Relaxed structures from a DFT study of an adlayer of SiF on Ni/Si-terminated NiSi(010) (axes b < a < c)

They can include metastable forms and reference structures, such as a clean host or a free molecule. Learned potentials proposed many of the starting structures, and made any amorphous part.

A slab (F10Ni40Si50), relaxed in rev-vdW-DF2 with the first 32 atoms held:
100
Lattice="11.2008 0 0 -5.6004 10.3126 0 0 0 25" pbc="T T F"
Ni 1.742 0.04 6
Ni 7.342 0.04 6
Si -0.473 0.931 6
Si 5.128 0.931 6
Ni 1.058 2.618 6
Ni 6.659 2.618 6
Si 3.273 3.509 6
Si 8.873 3.509 6
Ni 1.742 5.196 6
Ni 7.343 5.196 6
Si -0.473 6.087 6
Si 5.128 6.087 6
Ni 1.058 7.774 6
Ni 6.659 7.774 6
Si -2.328 8.666 6
Si 3.273 8.666 6
Si 2.328 1.647 7.682
Si 7.928 1.647 7.682
Ni -1.058 2.538 7.682
Ni 4.542 2.538 7.682
Si 0.473 4.225 7.682
Si 6.073 4.225 7.682
Ni -1.742 5.117 7.682
Ni 3.858 5.117 7.682
Si -3.273 6.803 7.682
Si 2.328 6.803 7.682
Ni -1.058 7.695 7.682
Ni 4.542 7.695 7.682
Si 0.473 9.382 7.682
Si 6.073 9.382 7.682
Ni -1.742 10.273 7.682
Ni 3.858 10.273 7.682
Ni 1.744 0.046 9.348
Si 5.149 0.942 9.326
Si -0.464 0.975 9.348
Ni 6.675 2.642 9.343
Si 3.254 3.528 9.338
Si 5.139 6.095 9.345
Ni 1.046 7.753 9.345
Si -2.347 8.647 9.349
Si 3.261 8.667 9.34
Ni 7.341 0.046 9.374
Ni 1.052 2.657 9.382
Si 8.902 3.541 9.382
Ni 1.71 5.199 9.38
Ni 7.352 5.215 9.389
Si -0.502 6.072 9.386
Ni 6.667 7.776 9.373
Si 2.36 1.64 10.984
Si 7.962 1.673 10.981
Ni 4.558 2.526 10.97
Si 6.05 4.213 11.001
Ni 3.853 5.112 11.009
Si 2.369 6.817 10.99
Ni -1.087 7.665 11.049
Ni 4.556 7.701 11.005
Si 0.411 9.332 10.956
Si 6.028 9.41 10.976
Ni -1.751 10.258 10.968
Ni 3.857 10.293 10.978
Ni -1.053 2.566 11.114
Si 0.461 4.234 11.122
Ni -1.754 5.119 11.148
Si -3.271 6.801 11.104
Ni 7.215 0.015 12.563
Ni 1.599 0.027 12.675
Ni 6.793 2.574 12.704
Ni 1.24 7.791 12.704
Ni 6.693 7.812 12.718
Si 5.061 1.091 12.785
Ni 1.274 2.568 12.753
Si 3.412 3.637 12.802
Ni 1.701 5.192 12.762
Ni 7.128 5.173 12.761
Si -0.43 6.242 12.818
Si 4.989 6.246 12.829
Si -2.289 8.833 12.843
Si 3.352 8.867 12.81
Si -0.553 1.144 12.875
Si 8.895 3.639 12.944
Si 2.951 1.29 13.937
Si 8.438 1.272 13.939
Si -0.084 9.173 13.918
Si 5.459 9.223 13.949
Si 5.501 3.897 13.987
Si 2.898 6.639 13.998
Si 1.037 3.927 14.53
Si 7.401 6.651 14.477
Si -1.552 6.297 14.929
Si -1.223 4.039 15.069
F 8.254 1.074 15.519
F 2.983 1.249 15.543
F 5.502 9.399 15.547
F 0.081 9.591 15.462
F 5.483 3.932 15.594
F 2.875 6.812 15.594
F 1.967 3.882 15.848
F 6.559 6.66 15.851
F -0.837 7.167 16.086
F -1.675 3.221 16.376

A slab (F12Ni40Si52), relaxed in rev-vdW-DF2 with the first 32 atoms held:
104
Lattice="11.2008 0 0 -5.6004 10.3126 0 0 0 25" pbc="T T F"
Ni 1.742 0.04 6
Ni 7.342 0.04 6
Si -0.473 0.931 6
Si 5.128 0.931 6
Ni 1.058 2.618 6
Ni 6.659 2.618 6
Si 3.273 3.509 6
Si 8.873 3.509 6
Ni 1.742 5.196 6
Ni 7.343 5.196 6
Si -0.473 6.087 6
Si 5.128 6.087 6
Ni 1.058 7.774 6
Ni 6.659 7.774 6
Si -2.328 8.666 6
Si 3.273 8.666 6
Si 2.328 1.647 7.682
Si 7.928 1.647 7.682
Ni -1.058 2.538 7.682
Ni 4.542 2.538 7.682
Si 0.473 4.225 7.682
Si 6.073 4.225 7.682
Ni -1.742 5.117 7.682
Ni 3.858 5.117 7.682
Si -3.273 6.803 7.682
Si 2.328 6.803 7.682
Ni -1.058 7.695 7.682
Ni 4.542 7.695 7.682
Si 0.473 9.382 7.682
Si 6.073 9.382 7.682
Ni -1.742 10.273 7.682
Ni 3.858 10.273 7.682
Si 3.249 3.516 9.325
Si 5.152 6.075 9.336
Ni 6.656 7.783 9.343
Si 3.267 8.681 9.341
Ni 1.751 0.073 9.375
Ni 7.343 0.054 9.372
Si 5.135 0.92 9.351
Si -0.471 0.987 9.355
Ni 1.06 2.65 9.402
Ni 6.673 2.638 9.362
Si 8.901 3.527 9.382
Ni 1.718 5.197 9.37
Ni 7.347 5.188 9.368
Si -0.497 6.073 9.368
Ni 1.046 7.767 9.35
Si -2.337 8.683 9.351
Si 7.941 1.679 11.011
Ni 4.571 2.531 10.955
Ni 3.861 5.096 11
Si -3.298 6.764 11.018
Si 2.376 6.817 10.978
Ni -1.055 7.678 11.027
Ni 4.568 7.693 10.981
Si 0.465 9.335 11.003
Si 6.045 9.4 10.978
Ni 3.875 10.311 11.007
Si 2.351 1.648 11.08
Ni -1.075 2.579 11.137
Si 6.082 4.208 11.084
Si 0.427 4.274 11.089
Ni -1.764 5.118 11.131
Ni -1.745 10.273 11.107
Ni 7.305 0.009 12.617
Si 3.251 3.567 12.642
Si -2.395 8.541 12.625
Si 5.199 0.98 12.694
Ni 1.132 2.63 12.724
Ni 1.688 5.245 12.736
Si 5.015 6.18 12.748
Ni 1.262 7.776 12.731
Ni 6.649 7.76 12.666
Si -0.571 1.091 12.848
Ni 7.221 5.221 12.777
Si -0.473 6.272 12.802
Si 3.396 8.807 12.77
Ni -3.981 10.256 12.763
Ni 6.849 2.557 12.871
Si 8.995 3.67 13.006
Si 8.53 1.26 14.005
Si 2.978 6.595 13.977
Si 5.434 9.137 13.953
Si 4.717 2.775 14.306
Si 0.475 9.212 14.258
Si -1.934 10.118 14.303
Si 1.843 1.441 14.448
Si 1.135 4.09 14.545
Si 6.531 4.158 14.547
Si 7.416 6.751 14.504
Si -1.526 6.386 14.946
Si -1.103 4.135 15.139
F 8.461 1.182 15.603
F 2.993 6.786 15.574
F 5.372 9.252 15.552
F 4.468 2.217 15.816
F 2.12 4.056 15.841
F 0.956 9.522 15.757
F -2.22 9.637 15.834
F 1.2 1.286 15.912
F 6.57 6.809 15.886
F 7.189 3.962 16.007
F -0.708 7.313 15.994
F -1.376 3.286 16.471

A slab (F12Ni40Si52), relaxed in rev-vdW-DF2 with the first 32 atoms held:
104
Lattice="11.2008 0 0 -5.6004 10.3126 0 0 0 25" pbc="T T F"
Ni 1.742 0.04 6
Ni 7.342 0.04 6
Si -0.473 0.931 6
Si 5.128 0.931 6
Ni 1.058 2.618 6
Ni 6.659 2.618 6
Si 3.273 3.509 6
Si 8.873 3.509 6
Ni 1.742 5.196 6
Ni 7.343 5.196 6
Si -0.473 6.087 6
Si 5.128 6.087 6
Ni 1.058 7.774 6
Ni 6.659 7.774 6
Si -2.328 8.666 6
Si 3.273 8.666 6
Si 2.328 1.647 7.682
Si 7.928 1.647 7.682
Ni -1.058 2.538 7.682
Ni 4.542 2.538 7.682
Si 0.473 4.225 7.682
Si 6.073 4.225 7.682
Ni -1.742 5.117 7.682
Ni 3.858 5.117 7.682
Si -3.273 6.803 7.682
Si 2.328 6.803 7.682
Ni -1.058 7.695 7.682
Ni 4.542 7.695 7.682
Si 0.473 9.382 7.682
Si 6.073 9.382 7.682
Ni -1.742 10.273 7.682
Ni 3.858 10.273 7.682
Si 5.132 0.949 9.333
Ni 1.042 2.621 9.345
Si 3.264 3.538 9.33
Si -2.329 8.671 9.345
Ni 1.727 0.028 9.359
Ni 7.352 0.058 9.396
Si -0.48 0.894 9.358
Ni 6.661 2.631 9.351
Si 8.87 3.513 9.356
Ni 1.742 5.229 9.364
Ni 7.351 5.202 9.366
Si -0.47 6.098 9.354
Si 5.13 6.109 9.355
Ni 1.065 7.796 9.369
Ni 6.66 7.788 9.397
Si 3.292 8.683 9.383
Si 2.351 1.661 10.941
Ni -1.022 2.49 10.985
Ni 4.557 2.566 11.012
Si 0.472 4.225 11.012
Si 6.072 4.218 11.013
Ni 3.843 5.151 11.027
Si -3.237 6.802 11.019
Ni -1.064 7.684 11.021
Si 0.403 9.413 10.978
Ni -1.762 10.291 11.008
Si 7.896 1.645 11.1
Ni -1.699 5.099 11.081
Si 2.334 6.823 11.056
Ni 4.539 7.689 11.119
Si 6.055 9.376 11.082
Ni 3.856 10.276 11.137
Ni 1.155 2.624 12.628
Si 8.94 3.424 12.65
Ni 7.364 5.161 12.641
Ni 1.713 0.098 12.675
Si 3.284 3.533 12.66
Si 5.24 5.996 12.721
Ni 1.022 7.804 12.659
Ni 7.088 0.062 12.763
Si -0.482 1.057 12.843
Si 4.949 1.125 12.822
Ni 6.666 2.667 12.767
Ni 1.607 5.178 12.776
Ni 6.783 7.694 12.828
Si -2.284 8.791 12.776
Si 3.146 8.769 12.769
Si -0.57 6.177 12.876
Si -0.248 9.144 13.947
Si 2.874 1.494 13.988
Si -2.659 6.566 13.996
Si 4.806 7.99 14.243
Si 0.338 3.888 14.308
Si 3.714 5.096 14.313
Si 2.057 6.837 14.323
Si -4.6 9.434 14.457
Si 7.237 1.45 14.599
Si 7.312 4.039 14.608
Si 9.564 1.327 14.907
Si -1.738 3.595 15.448
F -0.308 9.067 15.549
F 2.845 1.639 15.584
F -2.674 6.75 15.6
F 1.194 4.019 15.69
F 6.358 4.619 15.773
F 1.601 6.996 15.848
F 4.627 7.465 15.771
F 6.359 1.228 15.935
F 3.796 4.694 15.856
F -3.935 9.346 15.91
F 10.011 0.289 16.079
F -1.524 4.105 16.962

A slab (F12Ni40Si52), relaxed in rev-vdW-DF2 with the first 32 atoms held:
104
Lattice="11.2008 0 0 -5.6004 10.3126 0 0 0 25" pbc="T T F"
Ni 1.742 0.04 6
Ni 7.342 0.04 6
Si -0.473 0.931 6
Si 5.128 0.931 6
Ni 1.058 2.618 6
Ni 6.659 2.618 6
Si 3.273 3.509 6
Si 8.873 3.509 6
Ni 1.742 5.196 6
Ni 7.343 5.196 6
Si -0.473 6.087 6
Si 5.128 6.087 6
Ni 1.058 7.774 6
Ni 6.659 7.774 6
Si -2.328 8.666 6
Si 3.273 8.666 6
Si 2.328 1.647 7.682
Si 7.928 1.647 7.682
Ni -1.058 2.538 7.682
Ni 4.542 2.538 7.682
Si 0.473 4.225 7.682
Si 6.073 4.225 7.682
Ni -1.742 5.117 7.682
Ni 3.858 5.117 7.682
Si -3.273 6.803 7.682
Si 2.328 6.803 7.682
Ni -1.058 7.695 7.682
Ni 4.542 7.695 7.682
Si 0.473 9.382 7.682
Si 6.073 9.382 7.682
Ni -1.742 10.273 7.682
Ni 3.858 10.273 7.682
Si -0.467 0.896 9.341
Si 5.14 0.938 9.335
Si 3.25 3.536 9.322
Si 5.134 6.115 9.34
Ni 1.739 0.022 9.367
Ni 7.342 0.053 9.387
Ni 1.038 2.619 9.351
Ni 6.657 2.63 9.358
Si 8.868 3.516 9.351
Ni 1.73 5.228 9.368
Ni 7.357 5.215 9.358
Si -0.474 6.107 9.36
Ni 1.06 7.805 9.393
Ni 6.67 7.793 9.393
Si -2.302 8.671 9.36
Si 3.261 8.659 9.355
Si 2.357 1.643 10.942
Ni -1.037 2.479 10.991
Ni 4.54 2.572 10.995
Si 0.468 4.215 11.031
Si 6.038 4.26 10.975
Ni 3.829 5.151 11.006
Si -3.215 6.822 11.018
Ni 3.847 10.24 11.043
Ni -1.722 10.286 11.027
Si 7.888 1.613 11.091
Ni -1.707 5.101 11.07
Si 2.293 6.793 11.09
Ni -1.029 7.709 11.056
Ni 4.514 7.677 11.081
Si 6.054 9.354 11.086
Si 0.486 9.458 11.087
Ni 1.139 2.586 12.639
Si 8.864 3.426 12.606
Si 3.258 3.526 12.643
Ni 7.341 5.195 12.614
Ni 1.734 0.065 12.681
Si -0.447 0.976 12.736
Ni 6.596 2.718 12.655
Si 5.217 6.016 12.716
Ni 1.034 7.808 12.715
Si 4.955 1.11 12.812
Ni 6.801 7.697 12.835
Si 3.17 8.716 12.759
Si -2.243 8.784 12.805
Ni 1.54 5.12 12.865
Si -0.573 6.144 12.883
Ni 7.237 0.134 13.002
Si 2.874 1.493 13.984
Si -2.639 6.563 13.999
Si -0.217 9.16 14.016
Si 3.683 5.093 14.3
Si 4.835 7.984 14.265
Si 0.3 3.736 14.39
Si 1.996 6.792 14.389
Si 9.134 0.852 14.473
Si -4.58 9.43 14.483
Si 7.292 4.135 14.583
Si 6.898 1.732 14.654
Si 9.33 3.146 15.214
F 2.856 1.635 15.581
F -2.632 6.723 15.606
F -0.297 9.1 15.618
F 1.104 3.974 15.779
F 3.808 4.605 15.818
F 6.4 4.777 15.766
F 4.638 7.41 15.771
F 3.779 10.206 15.771
F 1.55 6.925 15.919
F -3.896 9.34 15.929
F 6.086 1.406 15.997
F 9.431 3.2 16.833

A slab (F14Ni40Si54), relaxed in rev-vdW-DF2 with the first 32 atoms held:
108
Lattice="11.2008 0 0 -5.6004 10.3126 0 0 0 25" pbc="T T F"
Ni 1.742 0.04 6
Ni 7.342 0.04 6
Si -0.473 0.931 6
Si 5.128 0.931 6
Ni 1.058 2.618 6
Ni 6.659 2.618 6
Si 3.273 3.509 6
Si 8.873 3.509 6
Ni 1.742 5.196 6
Ni 7.343 5.196 6
Si -0.473 6.087 6
Si 5.128 6.087 6
Ni 1.058 7.774 6
Ni 6.659 7.774 6
Si -2.328 8.666 6
Si 3.273 8.666 6
Si 2.328 1.647 7.682
Si 7.928 1.647 7.682
Ni -1.058 2.538 7.682
Ni 4.542 2.538 7.682
Si 0.473 4.225 7.682
Si 6.073 4.225 7.682
Ni -1.742 5.117 7.682
Ni 3.858 5.117 7.682
Si -3.273 6.803 7.682
Si 2.328 6.803 7.682
Ni -1.058 7.695 7.682
Ni 4.542 7.695 7.682
Si 0.473 9.382 7.682
Si 6.073 9.382 7.682
Ni -1.742 10.273 7.682
Ni 3.858 10.273 7.682
Ni 1.743 0.045 9.35
Si 5.143 0.922 9.333
Si 3.258 3.538 9.334
Si -0.457 6.081 9.345
Si -2.344 8.667 9.325
Si 3.249 8.678 9.326
Ni 7.342 0.058 9.378
Si -0.462 0.938 9.351
Ni 6.667 2.616 9.386
Ni 1.044 2.65 9.367
Si 8.863 3.482 9.352
Ni 1.742 5.214 9.373
Ni 7.345 5.201 9.37
Si 5.117 6.109 9.354
Ni 1.059 7.79 9.381
Ni 6.66 7.792 9.371
Si 2.313 1.634 10.98
Ni 4.532 2.537 10.975
Si 6.023 4.24 10.973
Ni -1.767 5.078 11.005
Si -3.253 6.844 11.045
Ni -1.041 7.695 10.991
Ni 4.529 7.727 10.996
Ni 3.876 10.248 11.03
Ni -1.754 10.264 10.996
Si 7.938 1.586 11.115
Ni -1.055 2.523 11.071
Si 0.503 4.237 11.111
Ni 3.848 5.147 11.088
Si 2.325 6.805 11.064
Si 0.471 9.425 11.064
Si 6.094 9.375 11.072
Ni 6.571 2.588 12.623
Ni 7.28 5.201 12.638
Si -0.535 6.088 12.618
Ni 1.766 0.032 12.679
Ni 1.121 2.619 12.703
Si 3.279 3.45 12.657
Si 8.797 3.492 12.723
Si 5.186 6.249 12.685
Ni 1.083 7.778 12.682
Si 3.219 8.753 12.734
Si -0.49 0.937 12.757
Si 4.936 1.013 12.771
Si -2.216 8.706 12.764
Ni 1.743 5.219 12.942
Ni 6.872 7.802 12.909
Ni 1.49 10.284 13.049
Si 2.916 1.451 13.995
Si -0.269 9.063 14.041
Si 5.843 4.124 14.055
Si 3.635 5.211 14.217
Si 4.899 8.068 14.301
Si -3.062 6.306 14.405
Si 0.431 3.871 14.529
Si 7.075 1.718 14.612
Si 1.035 6.653 14.641
Si -4.563 9.704 14.671
Si 2.901 10.114 14.946
Si 9.333 2.798 14.974
Si -0.971 5.769 15.375
Si 10.535 0.803 15.497
F 3.016 1.615 15.587
F 6.14 4.214 15.638
F -0.476 9.162 15.634
F 7.286 6.62 15.746
F 6.019 1.554 15.822
F 3.599 5.005 15.804
F 4.615 7.535 15.799
F 1.226 3.6 15.922
F 1.968 7.037 15.888
F -3.557 9.267 15.855
F 8.794 3.611 16.284
F 2.202 9.509 16.259
F -1.066 5.908 16.974
F 10.707 0.9 17.103

A slab (F14Ni40Si54), relaxed in rev-vdW-DF2 with the first 32 atoms held:
108
Lattice="11.2008 0 0 -5.6004 10.3126 0 0 0 25" pbc="T T F"
Ni 1.742 0.04 6
Ni 7.342 0.04 6
Si -0.473 0.931 6
Si 5.128 0.931 6
Ni 1.058 2.618 6
Ni 6.659 2.618 6
Si 3.273 3.509 6
Si 8.873 3.509 6
Ni 1.742 5.196 6
Ni 7.343 5.196 6
Si -0.473 6.087 6
Si 5.128 6.087 6
Ni 1.058 7.774 6
Ni 6.659 7.774 6
Si -2.328 8.666 6
Si 3.273 8.666 6
Si 2.328 1.647 7.682
Si 7.928 1.647 7.682
Ni -1.058 2.538 7.682
Ni 4.542 2.538 7.682
Si 0.473 4.225 7.682
Si 6.073 4.225 7.682
Ni -1.742 5.117 7.682
Ni 3.858 5.117 7.682
Si -3.273 6.803 7.682
Si 2.328 6.803 7.682
Ni -1.058 7.695 7.682
Ni 4.542 7.695 7.682
Si 0.473 9.382 7.682
Si 6.073 9.382 7.682
Ni -1.742 10.273 7.682
Ni 3.858 10.273 7.682
Ni 1.752 0.048 9.337
Si -0.446 0.942 9.331
Si 5.138 0.928 9.335
Si 3.264 3.544 9.341
Si 8.856 3.481 9.347
Si -0.456 6.076 9.348
Si -2.342 8.665 9.322
Si 3.24 8.673 9.321
Ni 7.334 0.059 9.382
Ni 6.665 2.618 9.387
Ni 1.049 2.659 9.364
Ni 1.744 5.22 9.382
Ni 7.338 5.197 9.376
Si 5.114 6.109 9.359
Ni 1.054 7.79 9.383
Ni 6.666 7.786 9.367
Si 2.303 1.64 10.982
Ni -1.053 2.52 11.046
Ni 4.532 2.54 10.992
Si 6.029 4.226 10.996
Ni -1.768 5.071 11.014
Si -3.251 6.84 11.046
Ni -1.048 7.69 10.99
Ni 4.529 7.734 10.989
Si 6.101 9.37 11.045
Ni 3.882 10.245 10.98
Ni -1.768 10.267 10.992
Si 7.918 1.565 11.138
Si 0.505 4.241 11.121
Ni 3.843 5.15 11.101
Si 2.342 6.835 11.07
Si 0.456 9.422 11.067
Ni 7.298 5.2 12.644
Si -0.527 6.085 12.62
Ni 1.747 0.037 12.673
Si -0.487 0.9 12.683
Ni 1.114 2.618 12.717
Ni 6.591 2.579 12.691
Si 3.285 3.438 12.675
Si 8.791 3.467 12.7
Si 5.216 6.248 12.651
Ni 1.086 7.781 12.679
Si 4.902 1.021 12.772
Si -2.231 8.713 12.754
Si 3.203 8.887 12.803
Ni 6.867 7.819 12.9
Ni 1.785 5.246 12.953
Ni 1.378 10.265 13.081
Si 2.881 1.442 14.007
Si 5.926 4.157 14.116
Si -0.306 9.018 14.06
Si 3.709 5.21 14.202
Si 4.864 8.059 14.242
Si -3.129 6.357 14.417
Si 0.639 4.005 14.557
Si 1.048 6.675 14.647
Si -4.657 9.736 14.649
Si 6.804 1.674 14.713
Si -1.484 2.976 14.813
Si 2.722 10.286 15.066
Si -1.002 5.845 15.306
Si 10.444 0.828 15.515
F 2.907 1.595 15.602
F 6.186 4.23 15.708
F -0.548 9.123 15.65
F 5.651 1.577 15.835
F 3.665 5.088 15.798
F 7.227 6.639 15.768
F 4.575 7.615 15.768
F 1.958 7.045 15.91
F -3.672 9.295 15.851
F 1.371 3.74 15.975
F 8.793 3.5 16.062
F 2.129 9.524 16.353
F -1.109 5.861 16.913
F 10.604 0.951 17.12

A slab (F14Ni40Si54), relaxed in rev-vdW-DF2 with the first 32 atoms held:
108
Lattice="11.2008 0 0 -5.6004 10.3126 0 0 0 25" pbc="T T F"
Ni 1.742 0.04 6
Ni 7.342 0.04 6
Si -0.473 0.931 6
Si 5.128 0.931 6
Ni 1.058 2.618 6
Ni 6.659 2.618 6
Si 3.273 3.509 6
Si 8.873 3.509 6
Ni 1.742 5.196 6
Ni 7.343 5.196 6
Si -0.473 6.087 6
Si 5.128 6.087 6
Ni 1.058 7.774 6
Ni 6.659 7.774 6
Si -2.328 8.666 6
Si 3.273 8.666 6
Si 2.328 1.647 7.682
Si 7.928 1.647 7.682
Ni -1.058 2.538 7.682
Ni 4.542 2.538 7.682
Si 0.473 4.225 7.682
Si 6.073 4.225 7.682
Ni -1.742 5.117 7.682
Ni 3.858 5.117 7.682
Si -3.273 6.803 7.682
Si 2.328 6.803 7.682
Ni -1.058 7.695 7.682
Ni 4.542 7.695 7.682
Si 0.473 9.382 7.682
Si 6.073 9.382 7.682
Ni -1.742 10.273 7.682
Ni 3.858 10.273 7.682
Si 5.133 0.956 9.338
Si 8.86 3.481 9.344
Si -0.47 6.1 9.348
Si 5.142 6.091 9.344
Si -2.352 8.658 9.332
Ni 1.722 0.045 9.366
Ni 7.351 0.062 9.382
Si -0.493 0.932 9.369
Ni 1.048 2.649 9.364
Ni 6.666 2.625 9.402
Si 3.292 3.546 9.351
Ni 1.754 5.228 9.363
Ni 7.349 5.186 9.363
Ni 1.065 7.785 9.369
Ni 6.647 7.783 9.375
Si 3.286 8.688 9.369
Si 2.353 1.668 10.941
Ni -1.052 2.528 11.034
Si 0.472 4.302 11.039
Ni -1.774 5.072 11.004
Ni 3.892 5.169 11.046
Si -3.271 6.793 11.024
Ni -1.093 7.685 11.033
Si 0.424 9.376 10.966
Ni -1.782 10.274 10.984
Ni 4.568 2.552 11.076
Si 6.135 4.193 11.09
Si 2.338 6.821 11.065
Ni 4.54 7.692 11.069
Si 6.043 9.367 11.051
Ni 3.851 10.275 11.143
Si 7.881 1.648 11.174
Ni 1.751 0.05 12.616
Ni 1.111 2.687 12.585
Si 3.166 3.587 12.557
Si 5.023 0.877 12.697
Ni 7.37 5.182 12.743
Si -0.561 6.03 12.658
Si 5.251 6.058 12.732
Ni 1.016 7.758 12.682
Si 3.152 8.727 12.742
Si -0.444 1.021 12.774
Si 9.025 3.528 12.773
Ni 6.789 7.738 12.814
Si -2.266 8.727 12.801
Ni 1.536 10.292 12.758
Ni 1.716 5.302 12.94
Ni 6.663 2.571 13.035
Si 2.551 1.523 14.027
Si -0.233 9.126 13.999
Si 4.732 2.751 14.209
Si 3.604 5.275 14.246
Si 0.222 3.883 14.322
Si 4.758 7.99 14.259
Si -3.018 6.607 14.36
Si -4.692 9.481 14.411
Si 7.665 1.12 14.6
Si 7.316 4.024 14.696
Si 1.065 6.743 14.674
Si 9.928 1.612 14.908
Si -0.995 6.045 15.547
F 2.247 1.569 15.601
F -0.393 9.274 15.599
F 1.098 3.869 15.718
F 4.673 2.496 15.793
Si -1.84 3.74 15.815
F 3.603 5.072 15.833
F 7.379 6.861 15.757
F 4.601 7.57 15.806
F -3.97 9.393 15.832
F 6.293 4.48 15.866
F 1.96 7.376 15.856
F 6.949 0.951 16.035
F 10.62 0.696 16.072
F -1.125 6.594 17.058
F -1.866 3.592 17.417

A slab (F14Ni40Si54), relaxed in rev-vdW-DF2 with the first 32 atoms held:
108
Lattice="11.2008 0 0 -5.6004 10.3126 0 0 0 25" pbc="T T F"
Ni 1.742 0.04 6
Ni 7.342 0.04 6
Si -0.473 0.931 6
Si 5.128 0.931 6
Ni 1.058 2.618 6
Ni 6.659 2.618 6
Si 3.273 3.509 6
Si 8.873 3.509 6
Ni 1.742 5.196 6
Ni 7.343 5.196 6
Si -0.473 6.087 6
Si 5.128 6.087 6
Ni 1.058 7.774 6
Ni 6.659 7.774 6
Si -2.328 8.666 6
Si 3.273 8.666 6
Si 2.328 1.647 7.682
Si 7.928 1.647 7.682
Ni -1.058 2.538 7.682
Ni 4.542 2.538 7.682
Si 0.473 4.225 7.682
Si 6.073 4.225 7.682
Ni -1.742 5.117 7.682
Ni 3.858 5.117 7.682
Si -3.273 6.803 7.682
Si 2.328 6.803 7.682
Ni -1.058 7.695 7.682
Ni 4.542 7.695 7.682
Si 0.473 9.382 7.682
Si 6.073 9.382 7.682
Ni -1.742 10.273 7.682
Ni 3.858 10.273 7.682
Ni 1.74 0.047 9.341
Si -0.466 0.938 9.35
Si 5.154 0.924 9.323
Si 3.258 3.542 9.334
Si 8.864 3.481 9.35
Si -0.447 6.074 9.335
Si -2.35 8.671 9.313
Si 3.25 8.669 9.331
Ni 7.345 0.054 9.378
Ni 6.671 2.62 9.387
Ni 1.043 2.652 9.368
Ni 1.74 5.216 9.399
Ni 7.348 5.202 9.369
Si 5.117 6.107 9.355
Ni 1.065 7.785 9.384
Ni 6.656 7.791 9.367
Si 2.322 1.634 10.966
Ni 4.544 2.54 10.968
Si 6.033 4.244 10.981
Ni -1.745 5.073 10.991
Si -3.237 6.849 11.026
Ni -1.029 7.71 10.953
Ni 4.521 7.721 11.007
Si 6.071 9.387 11.049
Ni 3.858 10.241 11.027
Ni -1.745 10.27 10.98
Si 7.933 1.584 11.113
Ni -1.059 2.512 11.064
Si 0.479 4.24 11.137
Ni 3.855 5.143 11.091
Si 2.319 6.804 11.096
Si 0.485 9.421 11.069
Ni 6.59 2.602 12.632
Si 3.265 3.442 12.644
Ni 7.333 5.215 12.617
Ni 1.76 0.037 12.662
Si 4.958 1.015 12.75
Ni 1.121 2.598 12.687
Si 8.813 3.47 12.728
Si -0.636 6.199 12.652
Si 5.217 6.223 12.673
Ni 1.059 7.759 12.729
Si -2.237 8.693 12.719
Si 10.696 0.927 12.753
Ni 6.799 7.855 12.769
Si 3.212 8.744 12.762
Ni 1.698 5.205 12.971
Ni 1.474 10.266 13.075
Si 2.946 1.425 13.972
Si -0.306 9.06 14.036
Si 5.927 4.18 14.076
Si 3.652 5.177 14.2
Si -2.601 6.106 14.275
Si 4.916 8.023 14.289
Si 7.073 1.734 14.617
Si 0.519 3.738 14.57
Si -4.567 9.686 14.643
Si 1.055 6.616 14.693
Si 9.373 2.733 14.966
Si 2.854 10.111 14.984
F -3.472 6.866 15.429
Si 10.524 0.73 15.513
F 3.109 1.554 15.559
F 6.287 4.401 15.633
Si -0.79 5.532 15.65
F -0.519 9.143 15.628
F 6.021 1.642 15.84
F 3.632 4.978 15.793
F 4.732 7.474 15.799
F 1.359 3.437 15.931
F 2.056 7.074 15.864
F -3.577 9.345 15.865
F 8.869 3.497 16.327
F 2.144 9.549 16.312
F 10.701 0.818 17.12
F -0.762 5.534 17.248
